Relaxed point defects in Li2SiTe3 (Cc)

Each is one defect in a periodic cell, named by the atoms that it adds and removes. Nearby atoms may have rearranged, and its site needn't be the most stable one. Unless it was free, the lattice is the bulk crystal's, which may come from another functional.

One Te vacancy (Li16Si8Te23, charge +2), loosely relaxed in r2SCAN:
47
Lattice="-5.7308 6.8184 6.7768 -5.7308 -6.8184 6.7768 9.1311 6.8184 7.5129" pbc="T T T"
Li -0.998 -1.3 3.496
Li -1.145 3.215 3.843
Te 1.532 3.054 4.41
Te -2.386 0.831 4.515
Li -5.36 3.531 6.811
Si -1.717 5.86 7.031
Li -2.065 1.302 7.227
Li 1.701 3.311 7.188
Te 0.726 5.924 7.538
Si 5.658 5.749 7.624
Te -6.535 -3.088 7.808
Te -2.862 3.831 7.855
Te -3.077 7.852 7.978
Te 4.271 3.782 8.245
Te 0.603 0.894 8.269
Te 8.027 5.709 8.304
Te 4.431 7.847 8.499
Si -6.539 1.039 10.336
Li 0.501 5.502 10.283
Te -4.059 0.99 10.52
Li -2.845 3.505 10.558
Si -2.848 7.894 10.574
Si 0.858 1.07 10.859
Li 4.591 3.275 10.9
Te -7.703 3.082 11.126
Si 4.471 7.877 11.086
Te -0.469 7.933 11.177
Te -7.831 -0.988 11.257
Te 3.238 0.995 11.481
Te -0.321 3.145 11.543
Te -4.082 5.832 11.52
Te 3.129 5.712 11.736
Te 3.256 9.921 11.725
Li -3.307 -1.278 11.821
Te -0.43 -0.964 11.831
Li -3.732 1.463 13.359
Li -7.229 3.122 13.805
Li -0.51 8.307 13.884
Si -3.726 5.736 14.084
Li 3.396 1.2 14.165
Si 2.685 5.812 14.178
Li -0.087 3.401 14.259
Te -4.772 3.593 14.734
Te -1.335 5.839 14.713
Te 2.187 7.985 15.246
Li -4.996 3.505 17.439
Li -1.437 5.437 17.43

One Te vacancy (Li16Si8Te23, charge -2), loosely relaxed in r2SCAN:
47
Lattice="-5.7308 6.8184 6.7768 -5.7308 -6.8184 6.7768 9.1311 6.8184 7.5129" pbc="T T T"
Li -0.951 -1.338 3.581
Li -0.739 3.333 3.615
Te -2.153 1.061 4.268
Li 2.226 3.579 6.812
Li -5.59 3.441 6.861
Li -1.859 1.137 6.971
Si -5.559 -1.092 7.104
Si -1.821 5.703 7.083
Te 0.878 1.322 7.393
Te -2.993 3.592 7.666
Te 0.582 5.694 7.731
Te -3.18 -1.227 7.822
Si 5.495 5.531 7.785
Te -3.13 7.723 7.963
Te 7.907 5.655 8.385
Te 4.284 3.507 8.546
Te 4.265 7.686 8.583
Li -2.638 3.459 10.33
Li -2.703 -0.681 10.466
Si 0.813 0.803 10.48
Si -6.55 1.15 10.494
Li 0.371 5.561 10.527
Si -3.183 8.128 10.647
Li 0.716 10.352 10.806
Si 4.584 7.927 11.12
Te -7.872 3.124 11.178
Li 4.345 3.291 11.216
Te -0.678 8.048 11.241
Te -7.691 -1.045 11.257
Te -4.205 1.374 11.251
Te -3.991 5.676 11.263
Te -0.226 3.016 11.373
Te 3.199 0.902 11.495
Te 3.355 10.005 11.686
Te -0.452 -1.059 12.05
Te 3.288 5.877 12.05
Si -3.861 5.855 13.812
Li -7.624 3.253 13.857
Li -0.215 3.221 14.043
Li -0.507 8.072 13.979
Li -4.266 1.479 14.058
Li 3.338 1.146 14.184
Te -1.496 5.6 14.602
Te -5.199 3.999 14.867
Te 2.343 3.639 15.216
Te 2.341 7.845 15.429
Li -1.33 5.517 17.351

One Te vacancy (Li16Si8Te23, charge +1, atomic moments summing to 0.5 μB), relaxed in r2SCAN:
47
Lattice="-5.7308 6.8184 6.7768 -5.7308 -6.8184 6.7768 9.1311 6.8184 7.5129" pbc="T T T"
Li -1.029 -1.305 3.48
Li -1.121 3.197 3.702
Te 1.556 3.061 4.42
Te -2.366 0.845 4.503
Li -5.435 3.502 6.802
Si -1.737 5.844 7.034
Li -2.119 1.303 7.206
Li 1.707 3.295 7.172
Si 5.639 5.755 7.606
Te 0.698 5.87 7.575
Te -6.349 -3.061 7.798
Te -2.922 3.831 7.845
Te -3.083 7.834 8.003
Te 4.272 3.762 8.171
Te 0.595 0.909 8.253
Te 8.01 5.727 8.28
Te 4.437 7.874 8.461
Si -6.535 1.072 10.335
Li 0.662 5.535 10.327
Te -4.054 1.024 10.628
Li -2.789 3.513 10.557
Si -2.828 7.894 10.602
Li 0.78 10.298 10.701
Si 0.885 1.076 10.837
Li 4.579 3.336 10.857
Te -7.738 3.099 11.149
Si 4.479 7.837 11.066
Te -0.453 7.918 11.213
Te -7.798 -0.993 11.252
Te 3.27 1 11.443
Te -4.087 5.827 11.522
Te -0.266 3.149 11.557
Te 3.154 5.725 11.682
Te 3.316 9.932 11.683
Te -0.394 -0.967 11.807
Li -3.288 -1.275 11.873
Li -3.816 1.448 13.481
Li -7.354 3.185 13.82
Li -0.364 8.26 13.996
Li 3.308 1.272 14.148
Si -3.748 5.726 14.09
Si 2.099 5.75 14.059
Li 0.13 3.334 14.321
Te -1.334 5.757 14.7
Te -4.895 3.64 14.758
Te 2.259 8.003 15.276
Li -1.34 5.446 17.442

One Li vacancy (Li15Si8Te24, charge -1), relaxed in r2SCAN:
47
Lattice="-5.7308 6.8184 6.7768 -5.7308 -6.8184 6.7768 9.1311 6.8184 7.5129" pbc="T T T"
Li -1.113 -1.171 3.497
Te -2.145 1.349 3.984
Te 1.409 2.99 4.414
Li -2.02 1.339 6.718
Li -5.58 3.384 6.832
Si -5.546 -1.089 6.978
Li 1.812 3.41 7.055
Si -1.821 5.743 7.122
Si 5.578 5.72 7.52
Te -3.136 -1.036 7.575
Te -3.041 3.682 7.803
Te 0.547 5.714 7.851
Te -3.12 7.78 8.046
Te 4.316 3.675 8.149
Te 0.668 0.984 8.239
Te 7.943 5.696 8.212
Te 4.301 7.789 8.4
Li -3.243 -1.392 10.34
Si -6.557 1.076 10.459
Li -2.836 3.427 10.495
Li 0.674 5.577 10.594
Si -2.886 7.895 10.649
Si 0.91 1.079 10.834
Li 4.521 3.421 10.856
Si 4.603 7.919 10.997
Te -4.162 1.106 11.092
Te -7.806 3.121 11.121
Te -7.688 -1.075 11.32
Te -0.508 7.965 11.313
Te -0.306 3.133 11.52
Te -4.083 5.772 11.549
Te 3.274 1.069 11.552
Te -0.426 -0.972 11.707
Te 3.302 9.938 11.656
Te 3.343 5.818 11.892
Li -4.066 1.262 13.838
Li -7.653 3.378 13.823
Si -3.816 5.702 14.134
Li -0.325 8.077 14.073
Li -0.056 3.332 14.237
Li 3.257 1.364 14.335
Te -5.086 3.67 14.777
Te -1.438 5.667 14.805
Te 2.386 3.784 15.384
Te 2.34 7.842 15.372
Li -4.945 3.471 17.467
Li -1.238 5.495 17.592

One Si vacancy (Li16Si7Te24, charge -4), loosely relaxed in r2SCAN:
47
Lattice="-5.7308 6.8184 6.7768 -5.7308 -6.8184 6.7768 9.1311 6.8184 7.5129" pbc="T T T"
Li -1.273 -1.269 3.538
Te -2.296 1.184 4.116
Te 1.518 3.085 4.53
Li -2.158 1.05 6.871
Li -5.747 3.286 6.869
Si -1.889 5.726 7.132
Li 1.856 3.376 7.197
Si 5.579 5.736 7.513
Te -2.903 -1.249 7.791
Te -3.111 3.653 7.756
Te 0.493 5.68 7.865
Te -3.101 7.842 8.056
Te 0.734 0.954 8.203
Te 4.369 3.675 8.215
Te 7.947 5.702 8.23
Te 4.288 7.797 8.302
Li -6.706 -3.424 9.96
Li -3.252 -1.219 10.322
Si -6.67 1.294 10.378
Li -2.879 3.416 10.435
Si -2.874 7.915 10.645
Li 0.879 5.601 10.66
Li 0.791 10.302 10.718
Si 0.901 1.059 10.769
Li 4.389 3.629 11.032
Si 4.415 7.82 10.996
Te -4.28 1.22 11.146
Te -7.778 -0.929 11.327
Te -0.501 7.959 11.34
Te -0.326 3.127 11.367
Te -7.938 3.194 11.393
Te 3.27 1.05 11.475
Te -4.08 5.799 11.534
Te 3.323 10.007 11.643
Te -0.459 -0.98 11.684
Te 3.25 5.916 12.09
Li -3.983 1.138 13.804
Li -7.348 3.425 14.03
Li -0.085 3.178 14.1
Si -3.664 5.686 14.131
Li -0.072 8.118 14.219
Li 3.069 1.41 14.268
Te -1.251 5.628 14.707
Te -4.769 3.571 14.8
Te 2.287 3.827 14.905
Te 2.402 7.797 15.465
Li -1.225 5.49 17.481

One Si vacancy (Li16Si7Te24, charge -3, atomic moments summing to 0.5 μB), relaxed in r2SCAN:
47
Lattice="-5.7308 6.8184 6.7768 -5.7308 -6.8184 6.7768 9.1311 6.8184 7.5129" pbc="T T T"
Li -1.234 -1.258 3.57
Li -0.958 3.216 3.574
Te -2.449 1.04 4.414
Te 1.615 3.086 4.655
Li -4.462 0.272 6.379
Li -5.568 3.501 6.884
Si -1.801 5.766 7.111
Li 1.827 3.344 7.34
Si 5.65 5.805 7.545
Te -3.486 -1.767 7.684
Te -2.915 3.656 7.684
Te -6.583 -2.963 7.785
Te 0.605 5.787 7.764
Te -3.068 7.826 8.073
Te 4.414 3.764 8.23
Te 0.66 0.872 8.283
Te 8.004 5.818 8.304
Li -3.249 -1.322 10.263
Si -6.525 1.242 10.301
Li -2.783 3.481 10.377
Li 0.77 5.613 10.48
Si -2.842 7.918 10.675
Li 0.818 10.28 10.737
Si 1.009 1.089 10.825
Si 4.435 7.909 10.89
Te -4.117 1.189 10.994
Li 4.554 3.674 11.004
Te -7.668 -0.94 11.286
Te -7.785 3.124 11.348
Te -0.465 7.925 11.341
Te -0.238 3.162 11.414
Te 3.37 1.16 11.544
Te -4.051 5.807 11.57
Te 3.351 10.058 11.63
Te -0.328 -0.95 11.736
Te 3.168 5.968 11.77
Li -3.871 1.246 13.701
Li -7.365 3.264 13.999
Li 0.188 3.397 14.107
Si -3.654 5.7 14.166
Li -0.123 8.196 14.153
Li 3.265 1.469 14.363
Te -4.798 3.592 14.805
Te -1.254 5.713 14.79
Te -1.296 1.136 15.039
Te 2.414 7.991 15.342
Li -1.166 5.577 17.562

One interstitial Te atom (Li16Si8Te25, charge -2), relaxed in r2SCAN:
49
Lattice="-5.7308 6.8184 6.7768 -5.7308 -6.8184 6.7768 9.1311 6.8184 7.5129" pbc="T T T"
Li -0.932 3.44 3.595
Te -2.168 0.933 3.836
Te 1.692 3.116 4.349
Te 0.636 -0.577 5.625
Li -1.611 0.906 6.52
Si -5.55 -1.121 6.936
Li -5.452 3.227 6.904
Li -5.402 -5.51 6.957
Li 1.679 3.206 7.089
Te -2.772 3.277 7.239
Si -2.006 5.758 7.454
Te -3.181 -1.075 7.603
Si 5.549 5.682 7.567
Te 0.483 5.568 7.84
Te 4.223 3.674 8.191
Te 4.225 7.76 8.385
Te 0.607 0.979 8.67
Te -3.422 5.689 9.672
Li -2.617 2.974 9.966
Li -6.443 5.389 9.958
Si -2.664 8.139 10.045
Li -3.155 -1.2 10.362
Si -6.649 1.041 10.369
Li 0.515 5.524 10.559
Te -7.831 3.177 10.8
Li 4.431 3.453 10.862
Si 4.548 7.865 10.938
Li 0.844 10.279 11.107
Te -4.299 1.183 11.165
Si 0.911 1.193 11.164
Te -0.495 7.946 11.279
Te -7.816 -0.989 11.359
Te 3.312 1.157 11.736
Te -0.465 3.188 11.71
Te 3.461 9.946 11.709
Te -0.448 -0.921 11.817
Te 3.254 5.817 11.872
Li -6.867 4.054 13.253
Li -4.312 1.224 13.95
Li -0.464 8.132 14.01
Te -8.277 1.633 14.274
Li -0.254 3.42 14.384
Si -3.963 5.69 14.54
Te 2.251 12.437 14.804
Te -1.508 5.789 14.89
Te 2.368 3.65 15.148
Te -5.022 3.585 15.257
Te 2.295 7.77 15.289
Li -1.256 5.614 17.627

One interstitial Te atom (Li16Si8Te25, charge -1, atomic moments summing to 0.6 μB), loosely relaxed in r2SCAN:
49
Lattice="-5.7308 6.8184 6.7768 -5.7308 -6.8184 6.7768 9.1311 6.8184 7.5129" pbc="T T T"
Li -0.86 -1.407 3.158
Li -0.907 3.434 3.567
Te -2.164 0.973 3.89
Te 1.695 3.129 4.365
Li -1.65 0.99 6.581
Li -5.485 -5.531 6.901
Si -5.514 -1.129 6.937
Li -5.568 3.262 6.905
Li 1.747 3.202 7.089
Te -2.893 3.386 7.305
Si -1.905 5.756 7.264
Si 5.53 5.705 7.547
Te -3.135 -1.102 7.608
Te 0.526 5.556 7.831
Te 7.953 5.649 8.017
Te 4.248 3.68 8.186
Te 4.237 7.777 8.399
Te 0.626 0.974 8.603
Te -3.564 5.749 9.863
Li -2.611 3.015 10.002
Si -2.662 8.142 10.115
Li -3.148 -1.191 10.371
Si -6.61 1.068 10.377
Li 0.569 5.514 10.564
Te -7.859 3.157 10.83
Li 4.41 3.453 10.857
Si 4.553 7.879 10.954
Si 0.888 1.163 11.121
Li 0.832 10.29 11.108
Te -4.273 1.197 11.182
Te -7.79 -0.991 11.325
Te -0.47 7.929 11.267
Te 3.291 1.141 11.672
Te -0.441 3.181 11.674
Te 3.45 9.95 11.714
Te -0.483 -0.927 11.792
Te 3.278 5.827 11.883
Te -5.042 6.199 12.391
Li -6.857 4.004 13.234
Li -4.252 1.224 13.969
Li -0.457 8.133 14.002
Te -8.35 1.502 14.325
Li -0.216 3.382 14.357
Si -3.898 5.657 14.562
Te -1.454 5.755 14.874
Te 2.395 3.651 15.142
Te -5.026 3.583 15.244
Te 2.312 7.741 15.314
Li -1.284 5.591 17.622

One interstitial Te atom (Li16Si8Te25, charge -3, atomic moments summing to 0.5 μB), loosely relaxed in r2SCAN:
49
Lattice="-5.7308 6.8184 6.7768 -5.7308 -6.8184 6.7768 9.1311 6.8184 7.5129" pbc="T T T"
Te -2.154 0.958 3.816
Te 1.654 3.09 4.383
Te 0.517 -0.55 5.692
Li -1.705 0.866 6.522
Li -5.412 3.253 6.848
Si -5.604 -1.086 6.873
Li -5.354 -5.441 6.987
Li 1.683 3.206 7.115
Te -2.807 3.116 7.385
Si -2.058 5.623 7.482
Te -3.257 -1.096 7.569
Si 5.584 5.68 7.562
Te 0.47 5.513 7.895
Te 4.279 3.654 8.162
Te 4.213 7.732 8.366
Te 0.591 0.991 8.714
Te -3.391 5.695 9.745
Li -6.353 5.386 9.965
Li -2.595 2.944 10.061
Si -2.665 8.148 10.054
Li -3.231 -1.26 10.316
Si -6.651 1.011 10.309
Li -6.692 -3.307 10.354
Li 0.539 5.562 10.582
Te -7.768 3.185 10.796
Li 4.511 3.437 10.834
Si 4.564 7.871 10.906
Li 0.881 10.296 11.102
Te -4.299 1.121 11.155
Si 0.96 1.208 11.196
Te -7.822 -0.944 11.317
Te -0.477 7.987 11.277
Te -0.409 3.207 11.742
Te 3.515 9.981 11.657
Te -0.416 -0.906 11.821
Te 3.365 1.162 11.754
Te 3.273 5.804 11.8
Li -6.928 4.018 13.323
Li -4.522 1.173 13.901
Li -0.392 8.131 13.988
Te -8.283 1.663 14.34
Li -0.308 3.424 14.422
Si -3.99 5.72 14.546
Te -1.525 5.824 14.838
Te 2.282 12.46 14.821
Te 2.32 3.69 15.124
Te 2.293 7.833 15.171
Te -4.986 3.59 15.254
Li -1.19 5.65 17.567

Te in place of one Li atom (Li15Si8Te25, charge +1), relaxed in r2SCAN:
48
Lattice="-5.7308 6.8184 6.7768 -5.7308 -6.8184 6.7768 9.1311 6.8184 7.5129" pbc="T T T"
Li -0.838 -1.203 3.512
Li -0.765 3.52 3.753
Te -2.119 1.134 4.064
Te 1.783 3.115 4.584
Li -2.098 1.273 6.805
Li -5.386 3.345 6.777
Si -5.557 -0.938 7
Si -1.774 5.776 7.225
Li 1.764 3.361 7.261
Si 5.404 5.697 7.504
Te -3.181 -1.112 7.587
Te -2.961 3.68 7.829
Te 0.614 5.758 7.806
Te 0.51 0.984 8.142
Te 7.841 5.601 8.162
Te -3.119 7.736 8.19
Te 4.302 3.631 8.26
Te 4.245 7.787 8.431
Li -3.083 -1.307 10.314
Si -6.49 1.152 10.458
Li -2.842 3.443 10.522
Li 0.742 5.544 10.518
Si 0.734 1.029 10.69
Si -2.7 7.889 10.714
Li 0.842 10.224 10.682
Li 4.596 3.423 10.967
Si 4.615 7.855 11.005
Te -4.115 1.104 11.102
Te -7.7 3.227 11.076
Te 3.223 0.874 11.195
Te -7.778 -0.903 11.407
Te -0.334 7.887 11.385
Te -0.279 3.141 11.461
Te -4.015 5.82 11.561
Te -0.454 -1.045 11.691
Te 3.366 9.892 11.655
Te 3.334 5.799 11.925
Li -4.149 1.366 13.84
Li -7.749 3.284 13.804
Te 2.623 1.342 13.899
Si -3.91 5.709 14.132
Li -0.317 8.07 14.105
Li -0.201 3.301 14.158
Te -5.203 3.711 14.802
Te -1.532 5.692 14.809
Te 2.111 4.1 15.436
Te 2.369 7.977 15.384
Li -1.08 5.266 17.486

Te in place of one Li atom (Li15Si8Te25, charge +3), relaxed in r2SCAN:
48
Lattice="-5.7308 6.8184 6.7768 -5.7308 -6.8184 6.7768 9.1311 6.8184 7.5129" pbc="T T T"
Li -0.929 -1.364 3.423
Te 1.913 3.22 4.378
Te -2.233 0.908 4.61
Li -5.544 -5.944 6.62
Si -5.62 -1.103 6.815
Li -5.684 3.243 7.01
Te -3.153 -1.11 7.178
Li 1.682 3.361 7.199
Si -1.875 5.742 7.195
Li -2.14 1.468 7.51
Si 5.549 5.738 7.566
Te 0.524 5.734 7.682
Te -3.216 3.854 8.044
Te -3.067 7.856 8.022
Te 4.229 3.724 8.116
Te 0.569 1.031 8.324
Te 7.909 5.622 8.25
Te 4.353 7.826 8.539
Li -2.721 -1.161 10.006
Te -6.536 -3.438 10.182
Si -6.518 1.028 10.429
Li 0.537 5.544 10.391
Si -2.771 7.797 10.561
Li -2.85 3.486 10.731
Li 4.604 3.442 10.779
Si 0.909 1.18 10.904
Te -4.118 0.976 10.97
Te -7.727 3.076 11.074
Si 4.508 7.905 11.096
Te -0.432 7.982 11.239
Te -8.1 -0.791 11.43
Te 3.304 1.152 11.471
Te -0.266 3.238 11.633
Te -4.148 5.893 11.588
Te -0.374 -0.884 11.767
Te 3.202 5.791 11.788
Te 3.395 9.966 11.825
Li -4.101 1.345 13.749
Li -7.462 3.284 13.751
Li -0.409 8.221 13.966
Si -3.864 5.8 14.177
Li -0.361 3.416 14.334
Te 2.459 3.41 14.828
Te -5.038 3.726 14.838
Te -1.475 5.857 14.755
Te 2.199 7.632 15.386
Li -1.566 5.522 17.435
Li -4.859 3.561 17.547

Te in place of one Li atom (Li15Si8Te25, charge -1), relaxed in r2SCAN:
48
Lattice="-5.7308 6.8184 6.7768 -5.7308 -6.8184 6.7768 9.1311 6.8184 7.5129" pbc="T T T"
Li -1.021 -1.26 3.213
Li -0.766 3.463 3.87
Te -2.144 1.101 4.066
Te 1.79 3.097 4.653
Li -2.039 1.21 6.787
Li -5.5 3.516 6.844
Si -5.599 -0.831 7.045
Li -2.146 -3.551 7.076
Si -1.798 5.781 7.249
Li 1.823 3.332 7.36
Si 5.6 5.629 7.538
Te -3.217 -1.082 7.64
Te -2.955 3.64 7.743
Te 0.594 5.75 7.87
Te 7.979 5.754 8.019
Te 0.536 0.868 8.1
Te -3.206 7.703 8.215
Te 4.345 3.647 8.376
Te 4.365 7.768 8.385
Li -3.083 -1.299 10.372
Li -2.954 3.425 10.432
Si -6.527 1.175 10.481
Li 0.73 5.468 10.615
Si 0.754 0.946 10.659
Si -2.753 7.837 10.745
Li 0.807 10.192 10.704
Te 3.227 0.868 11.048
Si 4.581 7.912 10.984
Te -4.152 1.099 11.144
Te -7.7 3.241 11.15
Li 4.508 3.402 11.213
Te -0.407 3.023 11.345
Te -7.8 -0.901 11.436
Te -4.122 5.784 11.522
Te -0.392 7.838 11.454
Te -0.485 -1.091 11.691
Te 3.342 9.933 11.696
Te 3.359 5.831 11.937
Te 3.004 2.43 13.462
Li -4.025 1.318 13.904
Li 0.311 2.978 13.947
Si -3.906 5.572 14.093
Li -0.442 7.97 14.243
Te -1.514 5.4 14.685
Te -5.256 3.611 14.797
Te 2.351 8.109 15.402
Te 2.095 4.295 15.649
Li -1.164 5.29 17.439

Te in place of one Li atom (Li15Si8Te25, charge -3), loosely relaxed in r2SCAN:
48
Lattice="-5.7308 6.8184 6.7768 -5.7308 -6.8184 6.7768 9.1311 6.8184 7.5129" pbc="T T T"
Li -1.178 -1.097 3.482
Te -2.224 1.41 4.04
Te 1.429 2.981 4.799
Li -4.863 3.993 6.31
Li -5.311 -5.906 6.375
Li -2.196 1.241 6.795
Si -5.663 -1.09 7.305
Li 1.833 3.389 7.402
Si 5.635 5.696 7.497
Te -3.157 -1.198 7.619
Si -1.935 5.655 7.569
Te 0.531 5.749 7.902
Te 0.585 0.876 8.215
Te 4.424 3.644 8.223
Te 7.997 5.729 8.202
Te -2.947 3.513 8.259
Te 4.333 7.77 8.307
Te -3.103 7.737 8.525
Te -6.929 -1.249 9.616
Si -6.371 1.266 9.911
Li -4.031 -1.502 10.17
Li 0.847 5.61 10.645
Li 0.67 10.262 10.712
Si 0.88 0.984 10.773
Li -2.773 3.378 10.883
Si 4.551 7.879 10.918
Te -7.717 3.112 10.979
Li 4.503 3.41 10.983
Si -2.813 7.932 11.024
Te -4.148 1.09 11.077
Te 3.293 0.867 11.191
Te 3.272 9.972 11.369
Te -0.166 3.11 11.496
Te -0.394 7.928 11.557
Te -0.491 -1 11.717
Te -4.101 5.763 11.657
Te 3.396 5.841 11.88
Te -8.836 -0.59 12.237
Li -7.755 3.192 13.729
Li -4.112 1.251 13.799
Li 0.045 3.192 14.212
Si -3.831 5.606 14.185
Li -0.013 8.094 14.284
Te 2.705 3.315 14.585
Te -1.395 5.557 14.665
Te -5.158 3.595 14.803
Te 2.823 8.38 14.854
Li -0.927 5.267 17.343

Te in place of one Li atom (Li15Si8Te25, charge +2, atomic moments summing to 0.6 μB), relaxed in r2SCAN:
48
Lattice="-5.7308 6.8184 6.7768 -5.7308 -6.8184 6.7768 9.1311 6.8184 7.5129" pbc="T T T"
Li -0.881 -1.395 3.301
Te -0.64 3.005 3.264
Te -2.282 0.82 4.379
Te 1.969 3.233 4.58
Li -5.513 -5.799 6.555
Si -5.584 -1.075 6.903
Li -5.695 3.28 6.97
Li -2.165 1.393 7.226
Si -1.858 5.762 7.214
Li 1.675 3.346 7.356
Te -3.202 -1.162 7.512
Si 5.551 5.756 7.519
Te 0.535 5.737 7.773
Te -3.179 3.804 7.959
Te 7.935 5.702 8.145
Te -3.048 7.872 8.093
Te 4.272 3.737 8.151
Te 0.513 0.991 8.289
Te 4.3 7.831 8.454
Li -2.901 -1.129 10.244
Si -6.546 1.074 10.489
Li 0.613 5.494 10.487
Li -2.921 3.538 10.646
Si -2.699 7.868 10.645
Li 4.574 3.471 10.825
Si 0.87 1.142 10.86
Si 4.484 7.934 11.008
Te -4.157 1.109 11.074
Te -7.762 3.146 11.063
Te -0.344 7.93 11.304
Te -7.971 -0.848 11.449
Te 3.276 1.145 11.383
Te -0.35 3.177 11.575
Te -4.141 5.95 11.58
Te -0.394 -0.933 11.725
Te 3.397 9.996 11.768
Te 3.263 5.826 11.85
Li -7.547 3.339 13.744
Li -4.102 1.33 13.827
Li -0.39 8.206 14.028
Si -3.884 5.78 14.165
Li -0.391 3.418 14.271
Te 2.384 3.491 14.71
Te -5.081 3.719 14.811
Te -1.499 5.828 14.758
Te 2.212 7.679 15.426
Li -4.86 3.518 17.506
Li -1.419 5.543 17.469

Te in place of one Li atom (Li15Si8Te25, charge -2, atomic moments summing to 0.6 μB), loosely relaxed in r2SCAN:
48
Lattice="-5.7308 6.8184 6.7768 -5.7308 -6.8184 6.7768 9.1311 6.8184 7.5129" pbc="T T T"
Li -1.054 -1.11 3.472
Te -2.129 1.444 3.964
Te 1.394 2.983 4.841
Li -4.912 4.007 6.355
Li -5.507 -5.675 6.557
Si -5.342 -1.064 6.631
Li -2.007 1.345 6.749
Te -2.982 -1.197 7.372
Li 1.793 3.474 7.429
Si 5.659 5.715 7.472
Si -2.02 5.694 7.671
Te 0.45 5.813 7.912
Te 4.424 3.665 8.143
Te -3.004 3.498 8.25
Te 8.009 5.735 8.192
Te 0.616 0.908 8.258
Te -3.178 7.778 8.619
Li -4.272 -1.762 9.814
Si -6.302 1.009 9.994
Te -7.222 -1.336 10.094
Li 0.742 5.666 10.631
Li 0.676 10.261 10.727
Si 0.868 1.072 10.812
Li 4.754 3.325 10.81
Si 4.654 7.956 10.835
Te -7.527 3.022 10.906
Li -2.862 3.266 10.884
Te -4.009 0.805 10.958
Si -2.843 7.918 11.111
Te 3.265 1.028 11.333
Te -0.218 3.189 11.507
Te 3.271 9.911 11.474
Te 3.51 5.763 11.601
Te -0.422 7.953 11.62
Te -0.448 -0.954 11.705
Te -4.089 5.733 11.722
Te -9.009 -0.441 12.404
Li -4.119 1.235 13.675
Li -7.664 3.082 13.665
Li 0.032 3.31 14.194
Si -3.845 5.602 14.245
Li -0.09 8.018 14.33
Te -5.123 3.548 14.821
Te 2.684 3.65 14.841
Te -1.435 5.578 14.808
Te 2.764 8.01 14.915
Te -1.363 0.988 15.044
Li -1.086 5.366 17.491

Te in place of one Li atom (Li15Si8Te25, charge -4, atomic moments summing to 0.6 μB), relaxed in r2SCAN:
48
Lattice="-5.7308 6.8184 6.7768 -5.7308 -6.8184 6.7768 9.1311 6.8184 7.5129" pbc="T T T"
Li -1.271 -1.158 3.466
Te -2.253 1.357 4.043
Te 1.46 3.003 4.814
Li -4.939 3.986 6.39
Li -2.412 1.178 6.776
Si -5.706 -1.242 7.345
Li 1.779 3.401 7.426
Si -1.958 5.693 7.547
Si 5.581 5.713 7.467
Te -3.145 -1.284 7.662
Te 0.517 5.801 7.842
Te 0.572 0.857 8.203
Te 4.384 3.647 8.181
Te 7.918 5.73 8.196
Te -2.898 3.527 8.257
Te -3.119 7.751 8.55
Te -6.883 -1.229 9.716
Si -6.344 1.291 9.88
Li -4.028 -1.467 10.189
Li 0.871 5.642 10.575
Li 0.718 10.279 10.702
Si 0.874 0.991 10.755
Li -2.736 3.424 10.875
Li 4.507 3.427 10.947
Si 4.521 7.834 10.895
Te -7.73 3.074 11.029
Si -2.773 7.962 11.035
Te -4.108 1.15 11.055
Te 3.283 0.867 11.168
Te 3.31 9.974 11.369
Te -0.131 3.142 11.478
Te -0.351 7.945 11.554
Te -0.508 -0.999 11.678
Te -4.063 5.792 11.673
Te 3.364 5.829 11.796
Te -8.97 -0.568 12.278
Li -4.037 1.264 13.757
Li -7.71 3.177 13.766
Li 3.722 0.874 13.878
Li 0.105 3.189 14.19
Si -3.775 5.615 14.196
Li 0.078 8.148 14.285
Te -1.333 5.583 14.667
Te 2.695 3.13 14.76
Te -5.08 3.584 14.79
Te 2.831 8.502 14.906
Te -1.407 0.993 15.022
Li -0.809 5.226 17.346

Li in place of one Te atom (Li17Si8Te23, charge +1), relaxed in r2SCAN:
48
Lattice="-5.7308 6.8184 6.7768 -5.7308 -6.8184 6.7768 9.1311 6.8184 7.5129" pbc="T T T"
Li -1.195 -1.475 3.379
Li -1.058 3.055 3.376
Te -2.349 0.731 4.535
Te 1.427 3.106 4.568
Li -1.022 2.404 6.316
Li -2.387 -1.346 6.751
Li -5.583 3.362 6.847
Si -5.231 -1.152 7.01
Si -1.84 5.838 7.106
Li 1.88 3.367 7.311
Si 5.673 5.713 7.587
Te -2.949 3.721 7.716
Te 0.6 5.863 7.738
Te 4.427 3.658 8.189
Te 8.057 5.737 8.223
Te 0.527 1.02 8.266
Te 4.471 7.807 8.535
Si -6.694 1.098 10.333
Li -2.956 3.572 10.412
Li 0.517 5.516 10.522
Si -2.932 7.935 10.643
Li 0.752 10.248 10.698
Si 0.757 1.091 10.863
Li 4.24 3.531 10.882
Te -8.081 3.027 11.144
Si 4.462 7.803 11.136
Te -4.358 1.35 11.175
Te -7.805 -1.039 11.293
Te -0.573 7.923 11.329
Te 3.139 1.106 11.456
Te -0.507 3.119 11.503
Te -4.224 5.865 11.498
Te 3.335 9.949 11.649
Te -0.468 -1 11.805
Li -3.376 -1.113 11.875
Te 3.087 5.843 11.987
Li -6.467 2.076 13.114
Si -3.954 5.788 14.089
Li -0.32 8.002 14.099
Li 3.358 1.344 14.201
Li -3.874 1.591 14.197
Li -0.134 3.369 14.161
Te -8.808 1.106 14.798
Te -5.532 3.969 14.797
Te -1.599 5.623 14.77
Te 2.359 3.722 15.109
Te 2.382 7.761 15.315
Li -1.384 5.558 17.528
